Relaxed structures from a DFT study of S substituting for Sc at the coincidence interface of Al3Sc(111) with Ta-terminated WC-type TaN(0001)

They can include metastable forms and reference structures, such as a clean host or a free molecule. Learned potentials proposed many of the starting structures, and made any amorphous part.

A periodic cell (Al54N36SSc17Ta48), relaxed in r2SCAN with the first 36 atoms held:
156
Lattice="8.6688 5.0049 0 -8.6688 5.0049 0 -2.8896 1.6683 25.4146" pbc="T T T"
N -4.333 2.505 21.137
N -1.443 2.498 21.141
N -8.674 5.012 21.141
N -5.771 5.012 21.141
N -2.895 5.012 21.141
N 0.008 5.012 21.141
N 2.885 5.012 21.141
N -7.223 7.51 21.137
N -4.333 7.503 21.141
N -1.443 7.51 21.137
N 1.446 7.503 21.141
N -2.881 10.017 21.141
Ta -5.78 3.341 22.597
Ta -2.886 3.341 22.597
Ta -0.001 3.341 22.597
Ta -10.112 5.842 22.645
Ta -7.223 5.839 22.597
Ta -4.333 5.842 22.645
Ta -1.443 5.839 22.597
Ta 1.446 5.842 22.645
Ta 4.336 5.839 22.597
Ta -5.775 8.346 22.597
Ta -2.89 8.346 22.597
Ta 0.004 8.346 22.597
Al -1.443 2.571 24.921
Al -8.611 4.975 24.921
Al -5.834 4.975 24.921
Al -2.831 4.975 24.921
Al -0.055 4.975 24.921
Al 2.948 4.975 24.921
Al -4.333 7.576 24.921
Al 1.446 7.576 24.921
Al -2.945 9.98 24.921
Sc -4.333 2.505 25.113
Sc -7.223 7.51 25.113
Sc -1.443 7.51 25.113
Al -2.907 1.682 1.988
Al 0.02 1.681 1.993
Al -4.334 4.15 1.988
Sc -7.223 4.172 1.961
Sc -1.444 4.173 1.961
Al 1.446 4.15 1.993
Sc 4.336 4.173 1.961
Al -5.797 6.687 1.993
Al -2.87 6.686 1.989
Al -0.017 6.687 1.988
Al 2.909 6.686 1.988
Al -1.444 9.155 1.988
Sc -4.333 2.504 4.339
Sc -1.443 7.509 4.339
Al -1.443 2.511 4.364
Sc 1.446 2.504 4.357
Al -8.661 5.004 4.366
Al -5.783 5.004 4.365
Al -2.885 5.006 4.361
Al -0.004 5.004 4.366
Al 2.897 5.004 4.366
Al 5.778 5.006 4.361
Al -4.333 7.516 4.365
Al 1.446 7.513 4.36
Sc -1.435 0.842 6.727
Al -5.78 3.34 6.72
Al -2.885 3.341 6.72
Al 0.001 3.339 6.747
Al 2.892 3.339 6.747
Al -7.222 5.842 6.746
Sc -4.34 5.847 6.728
Al -1.443 5.84 6.719
Sc 1.448 5.833 6.728
Al 4.338 5.84 6.72
Al -2.889 8.346 6.72
Al 0.005 8.345 6.72
Al -2.864 1.67 9.072
Al -4.341 4.196 9.073
Sc -1.462 4.187 9.098
Sc 4.357 4.186 9.098
Al -2.909 6.676 9.071
Al 0.015 6.659 9.072
Al 2.881 6.659 9.071
Al -1.433 9.202 9.073
Sc 1.448 9.157 9.098
Al 0.033 1.69 9.181
Al 1.447 4.14 9.184
Al -5.808 6.694 9.184
Sc -4.331 2.507 11.352
Sc -1.442 7.512 11.352
Al -1.439 2.525 11.538
Al -8.65 5.004 11.539
Al -5.792 5.004 11.538
Al -0.011 4.997 11.539
Al 2.906 4.998 11.539
Al -4.335 7.529 11.539
Al -2.846 4.986 11.574
Al 5.741 4.986 11.573
Al 1.448 7.558 11.574
S 1.447 2.505 12.149
Ta -4.308 5.829 13.84
Ta 1.447 5.871 13.84
Ta -1.467 10.834 13.84
Ta -2.878 3.331 13.896
Ta -0.011 3.348 13.916
Ta -5.773 3.354 13.896
Ta -7.222 5.828 13.917
Ta -1.429 5.841 13.896
Ta 4.323 5.84 13.896
Ta -2.897 8.336 13.896
Ta -5.764 8.353 13.916
Ta -0.002 8.359 13.896
N -4.333 2.506 15.357
N -1.444 2.498 15.36
N -8.675 5.012 15.36
N -5.769 5.012 15.36
N -2.886 5.008 15.352
N 0.009 5.015 15.36
N 2.885 5.014 15.36
N -7.222 7.511 15.369
N -4.331 7.502 15.36
N -1.443 7.511 15.357
N 1.447 7.513 15.351
N -2.889 10.013 15.352
Ta -5.777 3.34 16.796
Ta -2.888 3.34 16.796
Ta 0.001 3.341 16.802
Ta -10.113 5.842 16.79
Ta -7.222 5.842 16.802
Ta -4.331 5.842 16.79
Ta -1.443 5.843 16.796
Ta 1.447 5.844 16.789
Ta 4.336 5.843 16.796
Ta -5.776 8.346 16.802
Ta -2.887 8.345 16.796
Ta 0.001 8.345 16.796
N -4.333 2.506 18.249
N -1.443 2.503 18.25
N -8.669 5.01 18.25
N -5.775 5.01 18.25
N -2.89 5.01 18.248
N 0.004 5.01 18.25
N 2.889 5.01 18.25
N -4.332 7.508 18.25
N -1.443 7.511 18.249
N 1.447 7.508 18.248
N -2.885 10.015 18.248
N -7.222 7.511 18.251
Ta -5.778 3.34 19.7
Ta -2.888 3.34 19.7
Ta 0.001 3.34 19.701
Ta -10.112 5.842 19.706
Ta -7.222 5.842 19.701
Ta -4.332 5.842 19.706
Ta -1.443 5.843 19.7
Ta 1.447 5.843 19.706
Ta 4.336 5.843 19.7
Ta -5.777 8.345 19.701
Ta -2.888 8.345 19.7
Ta 0.002 8.345 19.7

A slab (Al54N36SSc17Ta48), relaxed in r2SCAN with the first 36 atoms held:
156
Lattice="8.6688 5.0049 0 -8.6688 5.0049 0 0 0 36.1" pbc="T T F"
N -0.005 0.007 13.74
N -4.333 2.506 13.737
N -1.443 2.498 13.74
N 1.446 2.506 13.737
N -5.771 5.012 13.74
N -2.895 5.012 13.74
N 0.008 5.012 13.74
N 2.885 5.012 13.74
N 5.788 5.012 13.74
N -4.333 7.503 13.74
N -1.443 7.511 13.737
N 1.446 7.503 13.74
Ta -1.443 0.837 15.244
Ta 1.446 0.835 15.197
Ta -5.78 3.341 15.197
Ta -2.886 3.341 15.197
Ta -0.001 3.341 15.197
Ta 2.894 3.341 15.197
Ta 5.779 3.341 15.197
Ta -4.333 5.842 15.244
Ta -1.443 5.84 15.197
Ta 1.447 5.842 15.244
Ta 4.336 5.84 15.197
Ta 0.004 8.346 15.197
Al -1.443 2.571 17.52
Al 4.336 2.571 17.52
Al -8.611 4.976 17.52
Al -5.834 4.976 17.52
Al -2.831 4.976 17.52
Al -0.055 4.976 17.52
Al 2.948 4.976 17.52
Al 5.724 4.976 17.52
Al 1.446 7.576 17.52
Sc -4.333 2.506 17.713
Sc 1.446 2.506 17.713
Sc -1.443 7.511 17.713
S 1.443 2.515 4.715
Ta -2.899 3.349 6.504
Ta 5.791 3.348 6.504
Ta -0.043 3.366 6.481
Ta 2.935 3.365 6.481
Ta -7.223 5.793 6.481
Ta -4.322 5.837 6.508
Ta -1.455 5.848 6.504
Ta 4.347 5.847 6.504
Ta 7.214 5.837 6.507
Ta 1.446 5.855 6.506
Ta 0.003 8.333 6.504
Ta 2.888 8.333 6.505
N 1.446 2.506 7.929
N -4.333 2.506 7.978
N -1.452 2.508 7.976
N 4.344 2.508 7.976
N -5.776 5.001 7.976
N -2.897 5.014 7.975
N -0.004 5.015 7.976
N 2.896 5.014 7.976
N 5.79 5.014 7.975
N -1.443 7.511 7.978
N 1.446 7.5 7.974
N -0.001 10.007 7.975
Ta -1.44 0.84 9.398
Ta 1.446 0.838 9.387
Ta -5.779 3.338 9.4
Ta -2.889 3.342 9.4
Ta 0.001 3.34 9.387
Ta 2.891 3.34 9.387
Ta 5.782 3.342 9.4
Ta -4.337 5.845 9.398
Ta -1.446 5.843 9.4
Ta 1.446 5.838 9.398
Ta 4.338 5.843 9.4
Ta 0.003 8.343 9.4
N 1.446 2.506 10.844
N 0.002 0.005 10.851
N -4.333 2.506 10.852
N -1.442 2.506 10.851
N 4.335 2.506 10.851
N -5.779 5.009 10.851
N -2.891 5.01 10.854
N 0.002 5.007 10.851
N 2.89 5.007 10.851
N 5.784 5.01 10.854
N -1.443 7.511 10.852
N 1.446 7.507 10.853
Ta -1.443 0.838 12.308
Ta 1.446 0.838 12.299
Ta -5.778 3.34 12.303
Ta -2.888 3.34 12.303
Ta 0.002 3.34 12.299
Ta 2.89 3.34 12.299
Ta 5.781 3.34 12.303
Ta -4.334 5.843 12.308
Ta -1.444 5.842 12.303
Ta 1.446 5.842 12.308
Ta 4.336 5.842 12.303
Ta 0.002 8.345 12.303
Sc -1.444 0.837 19.963
Al -5.796 3.351 20.003
Al -2.87 3.352 20.004
Al -0.017 3.351 20.005
Al 2.91 3.352 20.002
Al 5.763 3.351 20.003
Al -7.223 5.819 20.001
Sc -4.332 5.843 19.962
Al -1.444 5.819 20.003
Sc 1.446 5.842 19.963
Al 4.336 5.818 20
Al 0.019 8.357 20.002
Al -2.888 1.673 22.371
Al -0.004 1.672 22.372
Al 2.892 1.672 22.369
Sc -7.224 4.176 22.352
Al -4.334 4.18 22.371
Sc -1.445 4.175 22.358
Al 1.444 4.18 22.371
Sc 4.334 4.176 22.352
Al 7.224 4.18 22.368
Al -2.891 6.676 22.371
Al 0.001 6.677 22.371
Al 2.886 6.678 22.369
Al 0.002 0.012 24.722
Al -1.447 2.513 24.736
Sc 1.438 2.514 24.749
Al 4.338 2.509 24.723
Al -5.777 5.008 24.721
Al -2.888 5.011 24.736
Al -0.003 5.01 24.736
Al 2.885 5.007 24.724
Al 5.775 5.016 24.723
Al 1.438 7.515 24.722
Sc -4.331 2.514 24.751
Sc -1.447 7.508 24.753
Sc 7.22 5.836 27.05
Sc -4.35 5.856 27.049
Sc 1.451 5.857 27.05
Al 1.435 0.877 27.119
Al -5.756 3.338 27.122
Al 2.856 3.336 27.124
Al 4.335 5.881 27.121
Al -2.873 8.333 27.123
Al -0.026 8.332 27.122
Al -2.869 3.361 27.242
Al -0.029 3.361 27.237
Al -1.448 5.821 27.242
Sc -7.231 4.188 29.412
Sc 4.327 4.187 29.415
Al 0.082 1.69 29.475
Al -4.381 4.109 29.477
Al 1.477 4.109 29.478
Al 5.683 6.69 29.479
Al -2.853 6.762 29.482
Al -0.049 6.763 29.48
Al 2.893 1.679 29.583
Al 7.218 4.199 29.584
Al 2.871 6.685 29.585

A slab (Al54N36SSc17Ta48), relaxed in r2SCAN with the first 36 atoms held:
156
Lattice="8.6688 5.0049 0 -8.6688 5.0049 0 0 0 36.1" pbc="T T F"
N -0.005 0.007 13.74
N -4.333 2.506 13.737
N -1.443 2.498 13.74
N 1.446 2.506 13.737
N -5.771 5.012 13.74
N -2.895 5.012 13.74
N 0.008 5.012 13.74
N 2.885 5.012 13.74
N 5.788 5.012 13.74
N -4.333 7.503 13.74
N -1.443 7.511 13.737
N 1.446 7.503 13.74
Ta -1.443 0.837 15.244
Ta 1.446 0.835 15.197
Ta -5.78 3.341 15.197
Ta -2.886 3.341 15.197
Ta -0.001 3.341 15.197
Ta 2.894 3.341 15.197
Ta 5.779 3.341 15.197
Ta -4.333 5.842 15.244
Ta -1.443 5.84 15.197
Ta 1.447 5.842 15.244
Ta 4.336 5.84 15.197
Ta 0.004 8.346 15.197
Al -1.443 2.571 17.52
Al 4.336 2.571 17.52
Al -8.611 4.976 17.52
Al -5.834 4.976 17.52
Al -2.831 4.976 17.52
Al -0.055 4.976 17.52
Al 2.948 4.976 17.52
Al 5.724 4.976 17.52
Al 1.446 7.576 17.52
Sc -4.333 2.506 17.713
Sc 1.446 2.506 17.713
Sc -1.443 7.511 17.713
Ta -1.444 0.838 6.499
Ta 1.446 0.838 6.499
Ta -5.778 3.34 6.499
Ta -2.888 3.34 6.499
Ta 0.001 3.34 6.499
Ta 2.891 3.34 6.499
Ta 5.78 3.34 6.499
Ta -4.333 5.843 6.499
Ta -1.444 5.843 6.499
Ta 1.446 5.843 6.499
Ta 4.336 5.843 6.499
Ta 0.001 8.345 6.499
N 0.001 0.004 7.973
N -4.333 2.506 7.973
N -1.443 2.506 7.973
N 1.446 2.506 7.973
N 4.336 2.506 7.973
N -5.778 5.009 7.973
N -2.888 5.009 7.973
N 0.001 5.009 7.973
N 2.891 5.009 7.973
N 5.781 5.009 7.973
N -1.443 7.511 7.973
N 1.446 7.511 7.973
Ta -1.443 0.838 9.396
Ta 1.446 0.838 9.396
Ta -5.778 3.34 9.396
Ta -2.888 3.34 9.396
Ta 0.001 3.34 9.396
Ta 2.891 3.34 9.396
Ta 5.781 3.34 9.396
Ta -4.333 5.843 9.396
Ta -1.443 5.843 9.396
Ta 1.446 5.843 9.396
Ta 4.336 5.843 9.396
Ta 0.001 8.345 9.396
N 0 0.004 10.851
N -4.333 2.506 10.851
N -1.443 2.505 10.851
N 1.446 2.506 10.851
N 4.336 2.505 10.851
N -5.777 5.009 10.851
N -2.889 5.009 10.852
N 0.002 5.009 10.851
N 2.89 5.009 10.852
N 5.782 5.009 10.851
N -1.443 7.511 10.851
N 1.446 7.51 10.851
Ta -1.443 0.838 12.307
Ta 1.446 0.838 12.301
Ta -5.778 3.34 12.302
Ta -2.888 3.34 12.301
Ta 0.002 3.34 12.302
Ta 2.891 3.34 12.302
Ta 5.781 3.34 12.302
Ta -4.333 5.843 12.307
Ta -1.443 5.843 12.301
Ta 1.446 5.843 12.307
Ta 4.336 5.843 12.301
Ta 0.001 8.345 12.302
Sc -1.444 0.838 19.963
Al -5.795 3.35 20.003
Al -2.869 3.353 20.004
Al -0.014 3.352 20.005
Al 2.91 3.351 20.001
Al 5.763 3.351 20.002
Al -7.223 5.82 20.002
Sc -4.332 5.842 19.962
Al -1.442 5.82 20.003
Sc 1.447 5.843 19.961
Al 4.335 5.819 20
Al 0.02 8.358 20.001
Al -2.887 1.674 22.368
Al -0.003 1.673 22.368
Al 2.891 1.671 22.368
Sc -7.225 4.176 22.351
Al -4.333 4.18 22.369
Sc -1.442 4.178 22.36
Al 1.445 4.178 22.369
Sc 4.334 4.175 22.353
Al 7.223 4.18 22.367
Al -2.891 6.676 22.368
Al 0.002 6.678 22.369
Al 2.885 6.676 22.366
Al -0.001 0.013 24.72
Sc -4.337 2.51 24.739
Al -1.448 2.514 24.738
Sc 1.436 2.508 24.745
Al 4.337 2.506 24.721
Al -5.775 5.005 24.719
Al -2.889 5.007 24.737
Al 0.007 5.016 24.733
Al 2.889 5.006 24.724
Al 5.774 5.019 24.722
Sc -1.453 7.509 24.747
Al 1.438 7.519 24.723
Sc 1.457 5.859 27.047
Sc -1.442 0.843 27.059
Al 1.455 0.851 27.1
Al -5.738 3.331 27.127
Al 2.863 3.33 27.116
Al 5.784 3.359 27.104
Sc -4.338 5.855 27.057
Al 4.339 5.9 27.127
Al -0.026 8.342 27.109
Al -2.861 3.363 27.182
Al -0.031 3.363 27.248
Al -1.45 5.818 27.25
Al 0.124 1.681 29.427
Al 1.511 4.102 29.446
Sc -7.219 4.186 29.406
Sc 4.333 4.199 29.413
Al -2.839 6.802 29.429
Al -0.037 6.795 29.441
Al -4.402 4.187 29.596
Al 7.216 4.213 29.602
Al 5.746 6.64 29.598
Al -5.764 6.675 29.601
Al 2.853 6.674 29.568
S -2.619 3.519 30.802

A slab (Al54N36SSc17Ta48), relaxed in r2SCAN with the first 36 atoms held:
156
Lattice="8.6688 5.0049 0 -8.6688 5.0049 0 0 0 36.1" pbc="T T F"
N -0.005 0.007 13.74
N -4.333 2.506 13.737
N -1.443 2.498 13.74
N 1.446 2.506 13.737
N -5.771 5.012 13.74
N -2.895 5.012 13.74
N 0.008 5.012 13.74
N 2.885 5.012 13.74
N 5.788 5.012 13.74
N -4.333 7.503 13.74
N -1.443 7.511 13.737
N 1.446 7.503 13.74
Ta -1.443 0.837 15.244
Ta 1.446 0.835 15.197
Ta -5.78 3.341 15.197
Ta -2.886 3.341 15.197
Ta -0.001 3.341 15.197
Ta 2.894 3.341 15.197
Ta 5.779 3.341 15.197
Ta -4.333 5.842 15.244
Ta -1.443 5.84 15.197
Ta 1.447 5.842 15.244
Ta 4.336 5.84 15.197
Ta 0.004 8.346 15.197
Al -1.443 2.571 17.52
Al 4.336 2.571 17.52
Al -8.611 4.976 17.52
Al -5.834 4.976 17.52
Al -2.831 4.976 17.52
Al -0.055 4.976 17.52
Al 2.948 4.976 17.52
Al 5.724 4.976 17.52
Al 1.446 7.576 17.52
Sc -4.333 2.506 17.713
Sc 1.446 2.506 17.713
Sc -1.443 7.511 17.713
Ta -1.444 0.838 6.499
Ta 1.446 0.838 6.499
Ta -5.778 3.34 6.499
Ta -2.888 3.34 6.499
Ta 0.001 3.34 6.499
Ta 2.891 3.34 6.499
Ta 5.78 3.34 6.499
Ta -4.333 5.843 6.499
Ta -1.444 5.843 6.499
Ta 1.446 5.843 6.499
Ta 4.336 5.843 6.499
Ta 0.001 8.345 6.499
N 0.001 0.004 7.973
N -4.333 2.506 7.973
N -1.443 2.506 7.973
N 1.446 2.506 7.973
N 4.336 2.506 7.973
N -5.778 5.009 7.973
N -2.888 5.009 7.973
N 0.001 5.009 7.973
N 2.891 5.009 7.973
N 5.781 5.009 7.973
N -1.443 7.511 7.973
N 1.446 7.511 7.973
Ta -1.443 0.838 9.396
Ta 1.446 0.838 9.396
Ta -5.778 3.34 9.396
Ta -2.888 3.34 9.396
Ta 0.001 3.34 9.396
Ta 2.891 3.34 9.396
Ta 5.781 3.34 9.396
Ta -4.333 5.843 9.396
Ta -1.443 5.843 9.396
Ta 1.446 5.843 9.396
Ta 4.336 5.843 9.396
Ta 0.001 8.345 9.396
N 0.001 0.004 10.852
N -4.333 2.506 10.851
N -1.443 2.505 10.851
N 1.446 2.506 10.851
N 4.336 2.505 10.851
N -5.777 5.009 10.852
N -2.889 5.009 10.852
N 0.002 5.009 10.851
N 2.89 5.009 10.852
N 5.782 5.009 10.852
N -1.443 7.511 10.851
N 1.446 7.51 10.851
Ta -1.443 0.838 12.307
Ta 1.446 0.838 12.301
Ta -5.778 3.34 12.302
Ta -2.888 3.34 12.301
Ta 0.002 3.34 12.301
Ta 2.891 3.34 12.302
Ta 5.781 3.34 12.302
Ta -4.333 5.843 12.307
Ta -1.443 5.843 12.301
Ta 1.446 5.843 12.307
Ta 4.336 5.843 12.301
Ta 0.001 8.345 12.301
Sc -1.443 0.835 19.965
Al -5.795 3.35 20.001
Al -2.871 3.351 20.004
Al -0.017 3.351 20.006
Al 2.908 3.352 20.002
Al 5.763 3.35 20
Al -7.223 5.818 19.998
Sc -4.334 5.843 19.965
Al -1.444 5.818 20.004
Sc 1.446 5.842 19.964
Al 4.336 5.818 19.998
Al 0.019 8.355 20.001
Sc -7.222 4.176 22.349
Sc 4.335 4.177 22.348
Al -2.886 1.672 22.366
Al -0.004 1.671 22.371
Al 2.892 1.676 22.371
Al -4.333 4.18 22.366
Sc -1.448 4.174 22.369
Al 1.443 4.182 22.372
Al 7.227 4.178 22.37
Al -2.893 6.676 22.371
Al 0.003 6.674 22.371
Al 2.886 6.677 22.361
Al 0.006 0.006 24.724
Sc -4.333 2.513 24.723
Al -1.449 2.505 24.749
Sc 1.435 2.521 24.743
Al 4.335 2.516 24.724
Al -5.78 5.01 24.722
Al -2.894 5.012 24.749
Al -0.004 5.01 24.749
Al 2.884 5.013 24.719
Al 5.775 5.012 24.723
Sc -1.442 7.503 24.744
Al 1.444 7.511 24.718
Al 1.433 0.863 27.087
Al -5.746 3.343 27.093
Al 2.851 3.351 27.098
Sc 7.226 5.814 27.07
Sc -4.364 5.87 27.069
Sc 1.47 5.866 27.07
Al 4.344 5.883 27.093
Al -2.885 8.337 27.091
Al -0.015 8.317 27.098
Al -2.871 3.358 27.21
Al -0.02 3.369 27.249
Al -1.434 5.822 27.248
Al 0.066 1.609 29.41
Al -4.381 4.115 29.437
Sc 4.309 4.199 29.391
Al 5.69 6.68 29.438
Al -2.932 6.785 29.417
Sc 1.442 9.169 29.388
Al 2.934 6.714 29.506
Al 2.837 1.724 29.576
Al 1.425 4.141 29.601
Al -0.043 6.705 29.608
Al -1.439 9.134 29.58
S -0.184 4.923 30.977

A slab (Al54N36SSc17Ta48), relaxed in r2SCAN with the first 36 atoms held:
156
Lattice="8.6688 5.0049 0 -8.6688 5.0049 0 0 0 36.1" pbc="T T F"
N -0.005 0.007 13.74
N -4.333 2.506 13.737
N -1.443 2.498 13.74
N 1.446 2.506 13.737
N -5.771 5.012 13.74
N -2.895 5.012 13.74
N 0.008 5.012 13.74
N 2.885 5.012 13.74
N 5.788 5.012 13.74
N -4.333 7.503 13.74
N -1.443 7.511 13.737
N 1.446 7.503 13.74
Ta -1.443 0.837 15.244
Ta 1.446 0.835 15.197
Ta -5.78 3.341 15.197
Ta -2.886 3.341 15.197
Ta -0.001 3.341 15.197
Ta 2.894 3.341 15.197
Ta 5.779 3.341 15.197
Ta -4.333 5.842 15.244
Ta -1.443 5.84 15.197
Ta 1.447 5.842 15.244
Ta 4.336 5.84 15.197
Ta 0.004 8.346 15.197
Al -1.443 2.571 17.52
Al 4.336 2.571 17.52
Al -8.611 4.976 17.52
Al -5.834 4.976 17.52
Al -2.831 4.976 17.52
Al -0.055 4.976 17.52
Al 2.948 4.976 17.52
Al 5.724 4.976 17.52
Al 1.446 7.576 17.52
Sc -4.333 2.506 17.713
Sc 1.446 2.506 17.713
Sc -1.443 7.511 17.713
Ta -1.444 0.838 6.499
Ta 1.446 0.838 6.499
Ta -5.778 3.34 6.499
Ta -2.888 3.34 6.499
Ta 0.001 3.34 6.499
Ta 2.891 3.34 6.499
Ta 5.78 3.34 6.499
Ta -4.333 5.843 6.499
Ta -1.444 5.843 6.499
Ta 1.446 5.843 6.499
Ta 4.336 5.843 6.499
Ta 0.001 8.345 6.499
N 0.001 0.004 7.973
N -4.333 2.506 7.973
N -1.443 2.506 7.973
N 1.446 2.506 7.973
N 4.336 2.506 7.973
N -5.778 5.009 7.973
N -2.888 5.009 7.973
N 0.001 5.009 7.973
N 2.891 5.009 7.973
N 5.781 5.009 7.973
N -1.443 7.511 7.973
N 1.446 7.511 7.973
Ta -1.443 0.838 9.396
Ta 1.446 0.838 9.396
Ta -5.778 3.34 9.396
Ta -2.888 3.34 9.396
Ta 0.001 3.34 9.396
Ta 2.891 3.34 9.396
Ta 5.781 3.34 9.396
Ta -4.333 5.843 9.396
Ta -1.444 5.843 9.396
Ta 1.446 5.843 9.396
Ta 4.336 5.843 9.396
Ta 0.001 8.345 9.396
N 0 0.004 10.852
N -4.333 2.506 10.851
N -1.443 2.505 10.851
N 1.446 2.506 10.851
N 4.336 2.505 10.852
N -5.777 5.009 10.852
N -2.889 5.009 10.852
N 0.002 5.009 10.851
N 2.89 5.009 10.852
N 5.782 5.009 10.852
N -1.443 7.511 10.851
N 1.446 7.51 10.851
Ta -1.443 0.838 12.307
Ta 1.446 0.838 12.301
Ta -5.778 3.34 12.302
Ta -2.888 3.34 12.301
Ta 0.002 3.34 12.302
Ta 2.891 3.34 12.302
Ta 5.781 3.34 12.302
Ta -4.333 5.843 12.307
Ta -1.443 5.843 12.301
Ta 1.446 5.842 12.307
Ta 4.336 5.843 12.302
Ta 0.001 8.345 12.301
Sc -1.444 0.838 19.964
Al -5.795 3.352 20.002
Al -2.869 3.353 20.005
Al -0.018 3.352 20.006
Al 2.909 3.353 20
Al 5.763 3.351 20
Al -7.223 5.821 20.001
Sc -4.334 5.844 19.964
Al -1.444 5.82 20.003
Sc 1.448 5.843 19.965
Al 4.337 5.821 20
Al 0.02 8.357 20
Sc -7.225 4.175 22.348
Sc 4.335 4.175 22.348
Al -2.885 1.674 22.371
Al -0.006 1.673 22.372
Al 2.888 1.672 22.37
Al -4.334 4.18 22.37
Sc -1.444 4.18 22.369
Al 1.445 4.18 22.37
Al 7.225 4.181 22.361
Al -2.892 6.676 22.367
Al 0.003 6.676 22.367
Al 2.89 6.677 22.371
Al -0.004 0.011 24.716
Sc -4.323 2.513 24.744
Sc 1.431 2.513 24.743
Al 4.334 2.512 24.722
Al -5.784 5.008 24.722
Al -2.891 5.016 24.75
Al 0.002 5.016 24.748
Al 2.893 5.008 24.724
Al 5.781 5.016 24.717
Sc -1.446 7.511 24.724
Al 1.443 7.518 24.722
Al -1.446 2.516 24.75
Al 1.42 0.876 27.094
Al -5.766 3.348 27.088
Al 2.868 3.347 27.091
Sc 7.221 5.818 27.073
Sc -4.369 5.862 27.067
Sc 1.474 5.863 27.069
Al 4.354 5.881 27.096
Al -2.871 8.326 27.094
Al -0.025 8.325 27.092
Al -0.03 3.349 27.249
Al -1.448 5.826 27.207
Al -2.863 3.351 27.25
Sc -7.251 4.2 29.387
Al -4.441 4.166 29.411
Al 1.541 4.162 29.415
Sc 4.35 4.2 29.391
Al -2.861 6.765 29.439
Al -0.037 6.767 29.433
Al -1.447 9.139 29.506
Al -2.929 1.715 29.606
Al 0.027 1.719 29.605
Al 2.829 1.706 29.575
Al 2.938 6.711 29.579
S -1.453 2.728 30.976
